Relaxed point defects in Pb5Te4Se (R-3m)

Each is one defect in a periodic cell, named by the atoms that it adds and removes. Nearby atoms may have rearranged, and its site needn't be the most stable one. Unless it was free, the lattice is the bulk crystal's, which may come from another functional.

One interstitial Pb atom (Pb36Se7Te28, charge +1, atomic moments summing to 0.5 μB), relaxed in r2SCAN:
71
Lattice="-9.141 -7.9163 0 2.2853 -11.8745 0 0 -2.6388 18.6469" pbc="T T T"
Pb -4.57 -15.826 -0.001
Pb -4.566 -7.904 0.034
Te -0.042 -10.521 1.839
Te -6.888 -6.61 1.845
Te -6.828 -14.497 1.88
Te -2.285 -14.529 1.87
Te -4.566 -10.556 1.874
Te -2.269 -6.586 1.871
Te -0.014 -2.643 1.856
Pb -6.907 -17.167 3.658
Pb -4.535 -13.189 3.721
Pb -6.893 -9.28 3.711
Pb -2.327 -9.189 3.696
Pb -4.616 -5.289 3.749
Pb -0.01 -13.17 3.764
Pb -0.009 -5.295 3.803
Te -2.313 -3.908 5.482
Te -6.894 -19.794 5.631
Te -4.631 -15.858 5.626
Te -4.666 -7.96 5.632
Te -6.818 -11.866 5.685
Te -2.286 -11.802 5.693
Te 0.047 -7.9 5.656
Pb -2.703 -14.284 7.414
Pb -2.334 -7.116 7.444
Pb -8.839 -10.353 7.533
Pb -4.626 -18.456 7.617
Pb -6.909 -14.496 7.661
Pb -4.596 -10.557 7.662
Pb 0.058 -10.591 7.677
Pb -2.512 -4.154 8.53
Se -6.849 -17.114 9.331
Se -4.57 -13.167 9.317
Se -2.267 -9.289 9.349
Se -6.846 -9.246 9.318
Se -2.601 -17.403 9.414
Se 0.12 -12.987 9.368
Se 0.221 -5.301 9.399
Pb -6.881 -19.726 11.023
Pb -4.575 -15.877 11.039
Pb -6.847 -11.883 11.047
Pb -2.204 -11.904 11.016
Pb 0.058 -7.869 11.015
Pb -4.548 -7.945 11.085
Pb -2.181 -3.935 11.635
Te -4.524 -18.448 12.973
Te -6.859 -14.506 12.967
Te -2.282 -14.499 12.978
Te -4.515 -10.604 13.004
Te 0.011 -10.554 12.956
Te -2.276 -6.652 12.99
Te 0.088 -2.576 13.008
Pb -6.843 -17.16 14.828
Pb -2.325 -17.169 14.892
Pb -4.616 -13.164 14.906
Pb 0.018 -13.13 14.911
Pb -2.293 -9.321 14.888
Pb -6.742 -9.2 14.907
Pb 0.055 -5.3 14.914
Te -6.826 -19.789 16.748
Te -0.005 -15.829 16.736
Te 0.015 -7.908 16.742
Te -4.578 -15.842 16.755
Te -6.856 -11.856 16.769
Te -2.279 -11.883 16.785
Te -4.538 -7.92 16.774
Pb -2.304 -14.563 18.611
Pb -6.885 -14.524 18.63
Pb 2.237 -14.517 18.631
Pb 0.026 -10.55 18.629
Pb -2.249 -6.576 18.629

Se in place of one Pb atom (Pb34Se8Te28, charge +2), relaxed in r2SCAN:
70
Lattice="-9.141 -7.9163 0 2.2853 -11.8745 0 0 -2.6388 18.6469" pbc="T T T"
Pb -4.564 -15.825 0.005
Pb -6.863 -11.89 0.008
Pb -4.564 -7.915 0.012
Te 0.183 -10.656 1.745
Te -7.077 -6.717 1.713
Te -0.003 -2.394 1.717
Te -6.861 -14.504 1.909
Te -2.286 -14.527 1.908
Te -4.556 -10.551 1.907
Te -2.284 -6.591 1.914
Pb -6.843 -17.16 3.819
Pb -4.564 -13.189 3.805
Pb 0.004 -13.189 3.807
Pb -6.857 -9.234 3.806
Pb -2.329 -9.231 3.84
Pb 0.007 -5.355 3.853
Pb -4.494 -5.226 3.87
Te -6.854 -19.785 5.72
Te -4.575 -15.837 5.731
Te -6.866 -11.872 5.716
Te -2.273 -11.866 5.712
Te -4.534 -7.952 5.678
Te 0.002 -7.861 5.67
Te -2.338 -3.978 5.679
Pb -4.598 -18.436 7.645
Pb -6.845 -14.49 7.646
Pb -2.33 -14.516 7.639
Pb -4.568 -10.578 7.633
Pb -0.008 -10.615 7.643
Pb -2.279 -6.59 7.648
Pb 0.058 -2.617 7.652
Se -6.836 -17.166 9.32
Se -2.288 -17.15 9.32
Se -4.577 -13.203 9.322
Se 0.012 -13.145 9.33
Se -6.872 -9.28 9.312
Se -2.285 -9.222 9.318
Se -0.026 -5.26 9.319
Pb -6.916 -19.81 10.993
Pb -4.579 -15.837 10.995
Pb -6.849 -11.815 11.004
Pb -2.29 -11.848 11.011
Pb -4.529 -7.91 11.005
Pb -0.009 -7.938 10.998
Pb -2.257 -3.992 10.998
Te -4.588 -10.558 12.929
Te 0.001 -10.555 12.925
Te -2.29 -6.587 12.908
Te -0.008 -2.641 12.923
Te -4.524 -18.444 12.964
Te -6.863 -14.565 12.972
Te -2.328 -14.474 12.963
Pb -2.364 -17.2 14.776
Pb -6.866 -17.077 14.798
Pb -4.525 -13.195 14.802
Pb 0 -13.191 14.839
Pb -6.866 -9.233 14.838
Pb -2.294 -9.237 14.843
Pb -0.018 -5.269 14.827
Te -4.575 -15.83 16.726
Te -2.303 -11.876 16.734
Te -4.577 -7.897 16.732
Te 0 -7.923 16.735
Te -6.86 -20.021 16.918
Te 0.215 -15.707 16.927
Te -7.046 -11.767 16.898
Pb -2.29 -14.512 18.634
Pb 0.007 -10.538 18.635
Pb -2.299 -6.597 18.634
Se 0.001 -2.64 18.644

Pb in place of one Se atom (Pb36Se6Te28, charge -2), relaxed in r2SCAN:
70
Lattice="-9.141 -7.9163 0 2.2853 -11.8745 0 0 -2.6388 18.6469" pbc="T T T"
Pb -4.577 -15.835 0.004
Pb -6.844 -11.875 -0.002
Pb -2.28 -11.878 0.003
Pb 2.279 -11.876 0.006
Pb -4.568 -7.915 -0.001
Pb 0.011 -7.918 -0.002
Pb -2.282 -3.965 0.002
Te -6.877 -14.517 1.891
Te -2.272 -14.523 1.902
Te -4.565 -10.555 1.881
Te 0.006 -10.573 1.9
Te -6.853 -6.579 1.89
Te -2.266 -6.611 1.9
Te 0.001 -2.643 1.899
Pb -6.855 -17.15 3.816
Pb -4.549 -13.189 3.837
Pb -0.001 -13.19 3.822
Pb -6.849 -9.256 3.836
Pb -2.296 -9.235 3.837
Pb -4.575 -5.294 3.82
Pb 0.012 -5.274 3.819
Te -6.856 -19.799 5.686
Te -4.566 -15.842 5.685
Te -2.33 -11.924 5.675
Te -6.861 -11.827 5.675
Te -4.529 -7.923 5.682
Te -0.003 -7.911 5.699
Te -2.289 -3.96 5.723
Pb -2.29 -14.496 7.64
Pb -4.57 -10.567 7.642
Pb -2.295 -6.596 7.647
Pb 0.009 -2.641 7.645
Pb -4.609 -18.464 7.664
Pb -6.856 -14.579 7.656
Pb 0.066 -10.505 7.667
Pb -6.851 -17.154 9.326
Se -0.023 -13.248 9.316
Se -4.538 -13.147 9.329
Se -6.834 -9.279 9.322
Se -2.321 -9.227 9.322
Se -4.525 -5.291 9.323
Se -0.022 -5.241 9.322
Pb -6.849 -19.732 10.988
Pb -4.619 -15.878 10.971
Pb -6.861 -11.878 11.009
Pb -2.273 -11.885 11.003
Pb -4.543 -7.909 10.998
Pb 0.038 -7.943 10.986
Pb -2.283 -3.945 10.997
Te -4.561 -18.486 12.948
Te -4.56 -10.563 12.921
Te -6.85 -14.513 12.958
Te -2.235 -14.468 12.971
Te -0.001 -10.558 12.965
Te -2.32 -6.595 12.963
Te 0.011 -2.695 12.968
Pb -6.848 -17.159 14.833
Pb -2.27 -17.154 14.808
Pb -4.566 -13.199 14.822
Pb -0.016 -13.209 14.815
Pb -6.862 -9.24 14.825
Pb -2.276 -9.223 14.829
Pb 0.006 -5.262 14.812
Te -4.569 -15.822 16.748
Te -2.291 -11.879 16.745
Te -4.584 -7.906 16.746
Te -6.827 -19.794 16.757
Te 0.006 -15.843 16.768
Te -6.857 -11.875 16.751
Te 0.001 -7.94 16.758

Pb in place of one Te atom (Pb36Se7Te27, charge -2), relaxed in r2SCAN:
70
Lattice="-9.141 -7.9163 0 2.2853 -11.8745 0 0 -2.6388 18.6469" pbc="T T T"
Pb -4.534 -15.808 0.044
Pb -6.85 -11.907 0.046
Pb -2.306 -11.862 0.048
Pb -9.137 -7.912 0
Pb -4.582 -7.93 0.016
Pb 0.024 -7.913 0.016
Pb -2.284 -3.941 0.005
Te -6.852 -14.5 1.878
Te -2.3 -14.537 1.878
Te -4.559 -10.553 1.891
Te 0 -10.554 1.879
Te -6.851 -6.605 1.873
Te -2.284 -6.599 1.893
Te 0.005 -2.646 1.874
Pb -4.565 -13.196 3.824
Pb -2.302 -9.242 3.821
Pb -4.566 -5.256 3.819
Pb 0.017 -5.285 3.826
Pb -6.856 -17.3 3.924
Pb 0.143 -13.111 3.931
Pb -6.963 -9.165 3.915
Pb -6.858 -19.785 5.729
Te -4.55 -15.811 5.726
Te -6.851 -11.901 5.727
Te -2.303 -11.864 5.718
Te -4.555 -7.919 5.727
Te -0.01 -7.906 5.718
Te -2.3 -3.988 5.715
Pb -4.711 -18.558 7.551
Pb -6.88 -14.495 7.639
Pb -2.3 -14.533 7.648
Pb 0.093 -10.615 7.575
Pb -4.54 -10.54 7.645
Pb -2.286 -6.584 7.65
Pb 0.001 -2.485 7.563
Se -6.862 -17.145 9.343
Se -2.221 -17.093 9.339
Se -4.561 -13.199 9.311
Se -0.009 -13.193 9.343
Se -6.853 -9.247 9.334
Se -2.324 -9.24 9.326
Se 0.012 -5.347 9.337
Pb -6.853 -19.785 11.005
Pb -4.56 -15.84 10.979
Pb -6.873 -11.875 10.977
Pb -2.266 -11.85 10.983
Pb -4.546 -7.918 10.958
Pb 0.011 -7.886 10.961
Pb -2.307 -3.966 10.964
Te -4.567 -18.467 12.906
Te -6.851 -14.514 12.903
Te -2.283 -14.521 12.902
Te -4.576 -10.55 12.898
Te -0.002 -10.58 12.921
Te -2.28 -6.606 12.912
Te 0.031 -2.636 12.915
Pb -6.84 -17.147 14.823
Pb -2.278 -17.149 14.825
Pb -4.563 -13.184 14.821
Pb 0.014 -13.178 14.826
Pb -6.86 -9.244 14.821
Pb -2.288 -9.234 14.833
Pb -0.004 -5.272 14.828
Te -6.866 -19.79 16.719
Te -4.57 -15.83 16.711
Te 0 -15.842 16.727
Te -6.854 -11.863 16.717
Te -2.276 -11.884 16.728
Te -4.564 -7.921 16.729
Te 0.002 -7.917 16.721

Te in place of one Pb atom (Pb79Se16Te65, charge +2), relaxed in r2SCAN:
160
Lattice="-18.282 0 0 -9.141 -15.8327 0 -9.141 5.2776 18.6469" pbc="T T T"
Pb -25.129 -11.859 0.002
Pb -11.433 -11.857 -0.002
Pb -13.711 -7.917 0.001
Pb -9.138 -7.917 0.009
Pb -4.57 -7.916 0.001
Pb -15.991 -3.975 0.004
Pb -11.425 -3.96 0.01
Pb -6.854 -3.959 0.009
Pb -2.294 -3.973 0
Pb -13.689 -0.001 0.001
Pb -9.141 0 0.001
Pb -4.593 0 0
Te 0 0 0.001
Te -25.26 -14.584 1.804
Te -11.321 -14.578 1.819
Te -18.281 -2.49 1.798
Te -20.579 -14.516 1.904
Te -15.983 -14.513 1.906
Te -22.86 -10.565 1.908
Te -18.283 -10.553 1.901
Te -13.703 -10.568 1.906
Te -9.139 -10.561 1.916
Te -20.563 -6.586 1.907
Te -15.999 -6.588 1.907
Te -11.423 -6.599 1.917
Te -6.855 -6.599 1.917
Te -13.712 -2.64 1.915
Te -9.138 -2.641 1.916
Te -4.565 -2.638 1.916
Pb -27.416 -13.181 3.848
Pb -18.28 -13.204 3.799
Pb -25.133 -9.231 3.819
Pb -20.574 -9.227 3.796
Pb -15.985 -9.231 3.802
Pb -11.42 -9.233 3.818
Pb -22.85 -5.279 3.818
Pb -13.703 -5.281 3.819
Pb -9.137 -5.277 3.815
Pb -20.573 -1.325 3.848
Pb -15.978 -1.329 3.85
Pb -11.419 -1.322 3.818
Pb -6.853 -1.322 3.815
Pb -22.797 -13.162 3.87
Pb -13.748 -13.167 3.859
Pb -18.276 -5.34 3.871
Te -25.138 -11.883 5.73
Te -20.59 -11.888 5.683
Te -15.976 -11.892 5.686
Te -11.424 -11.883 5.728
Te -22.848 -7.919 5.732
Te -18.281 -7.887 5.681
Te -13.711 -7.922 5.73
Te -9.138 -7.925 5.744
Te -20.562 -3.952 5.727
Te -15.998 -3.955 5.724
Te -11.426 -3.958 5.74
Te -6.849 -3.957 5.742
Te -18.279 -0.002 5.739
Te -13.716 -0.002 5.723
Te -9.137 0.001 5.727
Te -4.563 0 5.728
Pb -27.423 -10.542 7.645
Pb -25.14 -6.595 7.643
Pb -11.422 -6.597 7.644
Pb -22.862 -2.644 7.643
Pb -18.278 -2.646 7.646
Pb -13.7 -2.645 7.647
Pb -9.14 -2.643 7.642
Pb -20.57 1.322 7.643
Pb -15.989 1.321 7.647
Pb -18.274 -10.56 7.71
Pb -13.702 -10.551 7.655
Pb -22.86 -10.547 7.657
Pb -20.578 -6.589 7.655
Pb -15.983 -6.593 7.656
Pb -11.424 1.306 7.654
Pb -6.854 1.308 7.653
Se -18.285 -13.162 9.293
Se -25.128 -9.252 9.326
Se -11.435 -9.251 9.322
Se -20.546 -9.245 9.297
Se -16.024 -9.248 9.294
Se -22.834 -5.277 9.326
Se -18.282 -5.277 9.324
Se -13.73 -5.278 9.322
Se -9.141 -5.277 9.324
Se -11.436 -1.304 9.323
Se -6.847 -1.304 9.326
Se -13.711 2.639 9.324
Se -4.57 2.638 9.324
Se -20.539 -1.307 9.354
Se -16.017 -1.31 9.351
Se -18.279 2.607 9.355
Pb -18.289 0.005 10.939
Pb -29.71 -11.863 10.996
Pb -25.139 -11.861 10.994
Pb -20.575 -11.875 11.002
Pb -15.993 -11.877 11.005
Pb -27.424 -7.912 11.006
Pb -22.864 -7.91 11.001
Pb -18.285 -7.909 11.002
Pb -13.702 -7.911 11.005
Pb -25.142 -3.959 11.004
Pb -20.581 -3.962 10.993
Pb -15.986 -3.966 10.994
Pb -11.425 -3.96 11.006
Pb -22.862 -0.005 10.994
Pb -13.703 -0.008 10.992
Pb -9.141 -0.014 11.003
Te -32.001 -10.555 12.92
Te -27.426 -10.556 12.922
Te -22.846 -10.552 12.925
Te -18.285 -10.553 12.909
Te -29.715 -6.598 12.906
Te -25.138 -6.597 12.908
Te -20.566 -6.6 12.924
Te -16.002 -6.602 12.922
Te -27.425 -2.63 12.904
Te -22.853 -2.633 12.92
Te -13.716 -2.635 12.918
Te -25.14 1.329 12.92
Te -11.426 1.329 12.92
Te -18.283 -2.668 12.968
Te -20.588 1.336 12.963
Te -15.973 1.334 12.965
Pb -29.71 -9.233 14.833
Pb -25.145 -9.232 14.83
Pb -20.586 -9.225 14.798
Pb -15.991 -9.23 14.801
Pb -27.427 -5.278 14.833
Pb -22.861 -5.274 14.83
Pb -13.713 -5.276 14.831
Pb -18.288 -5.215 14.778
Pb -25.144 -1.322 14.831
Pb -20.579 -1.324 14.848
Pb -11.431 -1.324 14.829
Pb -22.816 2.612 14.79
Pb -18.284 2.648 14.848
Pb -13.766 2.608 14.778
Pb -9.147 2.627 14.8
Pb -15.99 -1.327 14.853
Te -31.998 -7.918 16.732
Te -27.426 -7.914 16.732
Te -22.852 -7.915 16.733
Te -29.709 -3.956 16.73
Te -25.141 -3.955 16.732
Te -20.564 -3.967 16.742
Te -16 -3.97 16.742
Te -27.425 0.006 16.733
Te -22.862 0.013 16.744
Te -18.281 -0.001 16.75
Te -13.704 0.01 16.741
Te -20.581 3.958 16.743
Te -15.985 3.96 16.744
Te -18.283 -8.064 16.849
Te -25.242 4.023 16.829
Te -11.303 4.029 16.844
Pb -29.709 -6.595 18.64
Pb -25.139 -6.594 18.639
Pb -27.426 -2.638 18.64
